Relaxed structures: P-3m1 SrMg2Sb2(0001) on Pnma SrHfO3(010)

5 cells of SrMg2Sb2(0001) on 3 of SrHfO3(010), with [1-100] along [101]; the film is strained by +3.9% and −0.1% in the plane and −1.1% along its normal. The learned potential PET-MAD placed the film on the substrate, for up to three pairs of terminations. DFT then relaxed up to 6 Å on each side of the interface, with the rest of the substrate held and the rest of the film rigid, and the same atoms of each slab alone.

The interface (30 Hf, 30 Mg, 90 O, 30 Sb and 45 Sr atoms), relaxed in r2SCAN+rVV10:
225
Lattice="5.7614 5.779 0 -11.5228 5.779 0 0 0 56" pbc="T T F"
O -1.528 1.351 7.23
O -7.109 4.239 7.223
O -1.347 4.239 7.223
O -7.289 7.13 7.23
O -1.528 7.13 7.23
O -7.109 10.018 7.223
Hf -2.824 2.899 7.479
Hf -5.817 5.787 7.479
Hf -0.056 5.787 7.479
Hf 5.706 5.787 7.479
Hf -8.586 8.678 7.479
Hf -2.824 8.678 7.479
O 1.383 1.493 7.66
O -4.259 4.384 7.661
O 1.502 4.384 7.661
O -4.378 7.272 7.66
O 1.383 7.272 7.66
O -4.259 10.163 7.661
Sr -5.717 2.965 9.289
Sr 0.044 2.965 9.289
Sr -8.687 5.855 9.292
Sr -2.925 5.855 9.292
Sr 2.836 5.855 9.292
Sr -5.717 8.744 9.289
O -2.511 2.837 9.418
O -6.127 5.722 9.417
O -0.365 5.722 9.417
O 5.396 5.722 9.417
O -8.272 8.616 9.418
O -2.511 8.616 9.418
O 1.238 1.646 11.159
O -4.118 4.537 11.162
O 1.643 4.537 11.162
O -4.523 7.425 11.159
O 1.238 7.425 11.159
O -4.118 10.316 11.162
Hf -2.892 2.878 11.464
Hf 2.87 2.878 11.464
Hf -5.754 5.767 11.464
Hf 0.008 5.767 11.464
Hf -2.892 8.657 11.464
Hf -5.754 11.546 11.464
O -1.622 1.263 11.742
O -7.02 4.152 11.742
O -1.258 4.152 11.742
O -7.384 7.042 11.742
O -1.622 7.042 11.742
O -7.02 9.931 11.742
Sr -0.03 2.748 13.488
O -3.273 2.969 13.488
O 2.488 2.969 13.488
Sr -8.612 5.638 13.488
Sr -2.851 5.638 13.488
Sr 2.911 5.638 13.488
O -11.13 5.858 13.488
O -5.369 5.858 13.488
O 0.393 5.858 13.488
Sr -5.791 8.527 13.488
Sr -0.03 8.527 13.488
O -3.273 8.748 13.488
O -1.622 1.263 15.233
O -7.02 4.152 15.233
O -1.258 4.152 15.233
O -7.384 7.042 15.233
O -1.622 7.042 15.233
O -7.02 9.931 15.233
Hf 0 0 15.524
Hf -2.881 2.889 15.524
Hf 2.881 2.889 15.524
Hf -5.761 5.779 15.524
Hf 0 5.779 15.524
Hf -2.881 8.668 15.524
O 1.258 1.627 15.815
O -4.139 4.516 15.815
O 1.622 4.516 15.815
O -4.503 7.406 15.815
O 1.258 7.406 15.815
O -4.139 10.295 15.815
O -2.488 2.81 17.561
Sr -5.731 3.031 17.561
Sr 0.03 3.031 17.561
O -6.154 5.7 17.561
O -0.393 5.7 17.561
O 5.369 5.7 17.561
Sr -8.672 5.92 17.561
Sr -2.911 5.92 17.561
Sr 2.851 5.92 17.561
O -8.249 8.589 17.561
O -2.488 8.589 17.561
Sr -5.732 8.81 17.561
O 1.258 1.627 19.306
O -4.139 4.516 19.306
O 1.622 4.516 19.306
O -4.503 7.406 19.306
O 1.258 7.406 19.306
O -4.139 10.295 19.306
Hf 0 0 19.597
Hf -2.881 2.889 19.597
Hf 2.881 2.889 19.597
Hf -5.761 5.779 19.597
Hf 0 5.779 19.597
Hf -2.881 8.668 19.597
O -1.622 1.263 19.889
O -7.02 4.152 19.889
O -1.258 4.152 19.889
O -7.384 7.042 19.889
O -1.622 7.042 19.889
O -7.02 9.931 19.889
Sr -8.612 5.621 21.611
Sr -2.851 5.628 21.602
O 0.367 5.835 21.634
O -11.175 5.869 21.633
Sr -5.799 8.53 21.634
Sr 0.01 8.499 21.593
O -3.314 8.713 21.568
Sr -0.057 2.743 21.652
O -3.191 2.992 21.668
O 2.502 2.958 21.664
Sr 2.902 5.643 21.653
O -5.373 5.894 21.655
O -6.957 4.144 23.306
O -1.663 7.011 23.299
O -1.609 1.208 23.492
O -1.211 4.113 23.546
O -7.044 9.913 23.501
O -7.401 7.044 23.577
Hf -2.88 8.653 23.607
Hf 2.805 2.868 23.723
Hf -5.729 5.754 23.697
Hf -0.018 5.829 23.693
O -4.025 10.359 23.651
Hf -5.698 11.492 23.685
Hf -2.885 2.884 23.76
O 1.211 7.478 23.799
O 1.191 1.647 23.946
O 1.595 4.561 23.923
O -4.533 7.435 23.961
O -4.072 4.563 24.06
Sr -5.838 3.031 25.508
Sr 3.117 5.733 25.514
O -2.481 8.747 25.538
Sr -0.065 3.037 25.559
Sr -8.622 5.583 25.557
Sr -5.99 8.547 25.627
O -0.369 6.083 25.732
O -2.534 2.54 25.784
O 2.966 3.045 25.81
O -6.121 5.674 25.773
Sr -2.949 6.223 25.78
O -5.721 11.157 25.768
Mg -0.032 6.272 27.63
Mg -5.369 10.97 27.743
Mg -2.663 2.506 27.769
Mg 2.531 3.14 27.764
Mg -6.06 5.708 27.794
Sb -4.343 7.802 28.535
Sb -5.256 3.023 28.753
Sb -0.419 3.897 28.797
Sb 3.649 5.514 28.818
Sb -8.762 6.356 28.787
Sr -3.349 5.055 30.631
Sr -2.275 9.468 30.65
Sr -6.813 8.395 30.733
Sr 0.108 1.413 30.848
Sr 1.223 6.088 30.922
Sb -2.598 2.234 32.752
Sb 2.011 3.39 32.752
Sb -6.055 5.702 32.752
Sb -1.446 6.857 32.752
Sb -4.902 10.325 32.752
Mg -5.272 3.022 33.625
Mg -0.663 4.178 33.625
Mg 3.946 5.333 33.625
Mg -8.729 6.489 33.625
Mg -4.12 7.645 33.625
Mg -2.607 2.219 35.642
Mg 2.002 3.375 35.642
Mg -6.064 5.686 35.642
Mg -1.455 6.842 35.642
Mg -4.912 10.309 35.642
Sb -5.283 3.009 36.516
Sb -0.674 4.165 36.516
Sb 3.935 5.321 36.516
Sb -8.74 6.476 36.516
Sb -4.131 7.632 36.516
Sr 0.093 1.464 38.506
Sr -3.364 4.931 38.506
Sr 1.245 6.087 38.506
Sr -6.821 8.398 38.506
Sr -2.212 9.554 38.506
Sb -2.598 2.234 40.494
Sb 2.011 3.39 40.494
Sb -6.055 5.702 40.494
Sb -1.446 6.857 40.494
Sb -4.902 10.325 40.494
Mg -5.272 3.022 41.367
Mg -0.663 4.178 41.367
Mg 3.946 5.333 41.367
Mg -8.729 6.489 41.367
Mg -4.12 7.645 41.367
Mg -2.607 2.219 43.385
Mg 2.002 3.375 43.385
Mg -6.064 5.686 43.385
Mg -1.455 6.842 43.385
Mg -4.912 10.309 43.385
Sb -5.283 3.009 44.258
Sb -0.674 4.165 44.258
Sb 3.935 5.321 44.258
Sb -8.74 6.476 44.258
Sb -4.131 7.632 44.258
Sr 0.103 1.472 46.22
Sr -3.354 4.94 46.22
Sr 1.256 6.096 46.22
Sr -6.81 8.407 46.22
Sr -2.201 9.563 46.22
Sb -2.597 2.233 48.306
Sb 2.013 3.389 48.306
Sb -6.054 5.701 48.306
Sb -1.444 6.856 48.306
Sb -4.901 10.324 48.306
Mg -5.27 3.026 48.809
Mg -0.661 4.182 48.809
Mg 3.949 5.338 48.809
Mg -8.726 6.493 48.809
Mg -4.117 7.649 48.809

The strained slab of P-3m1 SrMg2Sb2(0001) alone (30 Mg, 30 Sb and 15 Sr atoms), relaxed in r2SCAN+rVV10:
75
Lattice="5.7614 5.779 0 -11.5228 5.779 0 0 0 34.56" pbc="T T F"
Mg -2.585 2.111 6.973
Mg 2.024 3.267 6.973
Mg -6.042 5.578 6.973
Mg -1.432 6.734 6.973
Mg -4.889 10.201 6.973
Sb -5.254 2.902 7.484
Sb -0.645 4.057 7.484
Sb 3.964 5.213 7.484
Sb -8.711 6.369 7.484
Sb -4.102 7.525 7.484
Sr 0.117 1.347 9.567
Sr -3.34 4.814 9.567
Sr 1.27 5.97 9.567
Sr -6.796 8.281 9.567
Sr -2.187 9.437 9.567
Sb -2.566 2.123 11.529
Sb 2.043 3.279 11.529
Sb -6.023 5.591 11.529
Sb -1.414 6.747 11.529
Sb -4.87 10.214 11.529
Mg -5.24 2.911 12.402
Mg -0.631 4.067 12.402
Mg 3.978 5.223 12.402
Mg -8.697 6.378 12.402
Mg -4.088 7.534 12.402
Mg -2.575 2.108 14.42
Mg 2.034 3.264 14.42
Mg -6.032 5.575 14.42
Mg -1.423 6.731 14.42
Mg -4.879 10.199 14.42
Sb -5.251 2.898 15.293
Sb -0.642 4.054 15.293
Sb 3.967 5.21 15.293
Sb -8.708 6.366 15.293
Sb -4.099 7.521 15.293
Sr 0.125 1.353 17.283
Sr -3.332 4.82 17.283
Sr 1.277 5.976 17.283
Sr -6.789 8.287 17.283
Sr -2.18 9.443 17.283
Sb -2.566 2.123 19.271
Sb 2.043 3.279 19.271
Sb -6.023 5.591 19.271
Sb -1.414 6.747 19.271
Sb -4.87 10.214 19.271
Mg -5.24 2.911 20.144
Mg -0.631 4.067 20.144
Mg 3.978 5.223 20.144
Mg -8.697 6.378 20.144
Mg -4.088 7.534 20.144
Mg -2.575 2.108 22.162
Mg 2.034 3.264 22.162
Mg -6.032 5.575 22.162
Mg -1.423 6.731 22.162
Mg -4.879 10.199 22.162
Sb -5.251 2.898 23.035
Sb -0.642 4.054 23.035
Sb 3.967 5.21 23.035
Sb -8.708 6.366 23.035
Sb -4.099 7.521 23.035
Sr 0.135 1.362 24.997
Sr -3.322 4.829 24.997
Sr 1.288 5.985 24.997
Sr -6.778 8.296 24.997
Sr -2.169 9.452 24.997
Sb -2.565 2.123 27.084
Sb 2.045 3.278 27.084
Sb -6.021 5.59 27.084
Sb -1.412 6.746 27.084
Sb -4.869 10.213 27.084
Mg -5.237 2.915 27.587
Mg -0.628 4.071 27.587
Mg 3.981 5.227 27.587
Mg -8.694 6.383 27.587
Mg -4.085 7.538 27.587

The interface (30 Hf, 30 Mg, 90 O, 30 Sb and 45 Sr atoms), relaxed in r2SCAN+rVV10:
225
Lattice="5.7614 5.779 0 -11.5228 5.779 0 0 0 56" pbc="T T F"
O -2.52 2.734 7.385
O -6.121 5.622 7.384
O -0.359 5.622 7.384
O 5.402 5.622 7.384
O -8.281 8.513 7.385
O -2.52 8.513 7.385
Sr -5.874 3.11 7.528
Sr -0.113 3.11 7.528
Sr -8.524 5.997 7.524
Sr -2.763 5.997 7.524
Sr 2.999 5.997 7.524
Sr -5.874 8.889 7.528
O 1.177 1.712 9.146
O -4.055 4.602 9.147
O 1.706 4.602 9.147
O -4.584 7.491 9.146
O 1.177 7.491 9.146
O -4.055 10.381 9.147
Hf 0.015 0.022 9.38
Hf -2.896 2.91 9.38
Hf 2.866 2.91 9.38
Hf -5.747 5.801 9.38
Hf 0.015 5.801 9.38
Hf -2.896 8.689 9.38
O -1.693 1.192 9.667
O -6.946 4.08 9.668
O -1.184 4.08 9.668
O -7.454 6.971 9.667
O -1.693 6.971 9.667
O -6.946 9.859 9.668
Sr -0.018 2.741 11.48
O -3.264 2.986 11.463
O 2.497 2.986 11.463
Sr -8.621 5.629 11.478
Sr -2.86 5.629 11.478
Sr 2.902 5.629 11.478
O -11.136 5.875 11.463
O -5.375 5.875 11.463
O 0.386 5.875 11.463
Sr -5.78 8.52 11.48
Sr -0.018 8.52 11.48
O -3.264 8.765 11.463
O -1.622 1.263 13.203
O -7.02 4.152 13.203
O -1.258 4.152 13.203
O -7.384 7.042 13.203
O -1.622 7.042 13.203
O -7.02 9.931 13.203
Hf 0 0 13.494
Hf -2.881 2.889 13.494
Hf 2.881 2.889 13.494
Hf -5.761 5.779 13.494
Hf 0 5.779 13.494
Hf -2.881 8.668 13.494
O 1.258 1.627 13.786
O -4.139 4.516 13.786
O 1.622 4.516 13.786
O -4.503 7.406 13.786
O 1.258 7.406 13.786
O -4.139 10.295 13.786
O -2.488 2.81 15.531
Sr -5.731 3.031 15.531
Sr 0.03 3.031 15.531
O -6.154 5.7 15.531
O -0.393 5.7 15.531
O 5.369 5.7 15.531
Sr -8.672 5.92 15.531
Sr -2.911 5.92 15.531
Sr 2.851 5.92 15.531
O -8.249 8.589 15.531
O -2.488 8.589 15.531
Sr -5.732 8.81 15.531
O 1.258 1.627 17.276
O -4.139 4.516 17.276
O 1.622 4.516 17.276
O -4.503 7.406 17.276
O 1.258 7.406 17.276
O -4.139 10.295 17.276
Hf 0 0 17.567
Hf -2.881 2.889 17.567
Hf 2.881 2.889 17.567
Hf -5.761 5.779 17.567
Hf 0 5.779 17.567
Hf -2.881 8.668 17.567
O -1.622 1.263 17.859
O -7.02 4.152 17.859
O -1.258 4.152 17.859
O -7.384 7.042 17.859
O -1.622 7.042 17.859
O -7.02 9.931 17.859
Sr -0.03 2.748 19.604
O -3.273 2.969 19.604
O 2.488 2.969 19.604
Sr -8.612 5.638 19.604
Sr -2.851 5.638 19.604
Sr 2.911 5.638 19.604
O -11.13 5.858 19.604
O -5.369 5.858 19.604
O 0.393 5.858 19.604
Sr -5.791 8.527 19.604
Sr -0.03 8.527 19.604
O -3.273 8.748 19.604
O -1.628 1.247 21.393
O -7.025 4.137 21.35
O -1.242 4.124 21.355
O -7.389 7.027 21.403
O -1.643 7.029 21.37
O -6.989 9.934 21.367
Hf -2.895 2.892 21.629
Hf 2.878 2.904 21.632
Hf -11.504 5.778 21.643
Hf -5.754 5.761 21.641
Hf 0.013 5.767 21.63
Hf -2.894 8.655 21.644
O 1.655 4.561 21.818
O 1.257 1.645 21.937
O -4.1 4.538 21.855
O 1.237 7.427 21.917
O -4.134 10.301 21.915
O -4.523 7.412 21.956
O -0.359 5.64 23.644
Sr 2.868 5.938 23.624
O -8.317 8.796 23.633
O -2.558 2.853 23.697
Sr -5.753 2.985 23.711
Sr -0.009 3.004 23.684
O -6.039 5.534 23.678
Sr -8.695 5.854 23.704
Sr -2.857 5.855 23.656
O -2.542 8.632 23.72
Sr -5.751 8.793 23.741
O 5.489 5.797 23.764
O 1.557 4.412 25.056
O -7.375 7.127 25.308
O 1.264 7.342 25.33
Hf 2.926 3 25.628
O -4.062 4.691 25.586
Hf 0.082 5.701 25.65
O -4.177 10.185 25.561
Hf -2.918 2.887 25.722
Hf -5.877 5.88 25.675
O -1.695 6.852 25.729
O -4.589 7.5 25.689
Hf -0.003 0.008 25.804
O 1.396 1.542 25.842
Hf -2.775 8.652 25.76
O -1.37 4.208 25.889
O -1.771 1.135 25.984
O -6.857 4.04 25.989
O -6.856 9.767 25.961
Mg -2.687 5.554 26.991
Mg -5.488 8.77 27.249
Mg 3.229 6.332 27.827
Mg -6.319 3.746 27.942
Mg -9.731 7.313 27.977
Sb 1.261 4.378 28.372
Sb -6.942 6.624 28.577
Sb -3.57 3.176 28.669
Sb -2.723 7.935 28.708
Sb -5.8 11.288 28.842
Sr 0.255 6.944 30.534
Sr -0.852 2.513 30.617
Sr -7.765 9.341 30.627
Sr -8.922 4.736 30.697
Sr -4.351 5.886 30.654
Sb -6.253 3.958 32.613
Sb -1.644 5.113 32.613
Sb 2.965 6.269 32.613
Sb -9.71 7.425 32.613
Sb -5.101 8.581 32.613
Mg -3.579 3.17 33.486
Mg 1.03 4.326 33.486
Mg -7.035 6.637 33.486
Mg -2.426 7.793 33.486
Mg -5.883 11.261 33.486
Mg -6.244 3.973 35.504
Mg -1.635 5.128 35.504
Mg 2.974 6.284 35.504
Mg -9.701 7.44 35.504
Mg -5.092 8.596 35.504
Sb -3.568 3.183 36.377
Sb 1.041 4.338 36.377
Sb -7.025 6.65 36.377
Sb -2.416 7.806 36.377
Sb -5.872 11.273 36.377
Sr -0.878 2.417 38.367
Sr -8.944 4.728 38.367
Sr -4.335 5.884 38.367
Sr 0.275 7.04 38.367
Sr -7.791 9.351 38.367
Sb -6.253 3.958 40.355
Sb -1.644 5.113 40.355
Sb 2.965 6.269 40.355
Sb -9.71 7.425 40.355
Sb -5.101 8.581 40.355
Mg -3.579 3.17 41.228
Mg 1.03 4.326 41.228
Mg -7.035 6.637 41.228
Mg -2.426 7.793 41.228
Mg -5.883 11.261 41.228
Mg -6.244 3.973 43.246
Mg -1.635 5.128 43.246
Mg 2.974 6.284 43.246
Mg -9.701 7.44 43.246
Mg -5.092 8.596 43.246
Sb -3.568 3.183 44.119
Sb 1.041 4.338 44.119
Sb -7.025 6.65 44.119
Sb -2.416 7.806 44.119
Sb -5.872 11.273 44.119
Sr -0.888 2.408 46.081
Sr -8.954 4.719 46.081
Sr -4.345 5.875 46.081
Sr 0.264 7.031 46.081
Sr -7.802 9.342 46.081
Sb -6.255 3.958 48.168
Sb -1.645 5.114 48.168
Sb 2.964 6.27 48.168
Sb -9.711 7.426 48.168
Sb -5.102 8.582 48.168
Mg -3.582 3.166 48.671
Mg 1.028 4.322 48.671
Mg -7.038 6.633 48.671
Mg -2.429 7.789 48.671
Mg -5.886 11.256 48.671
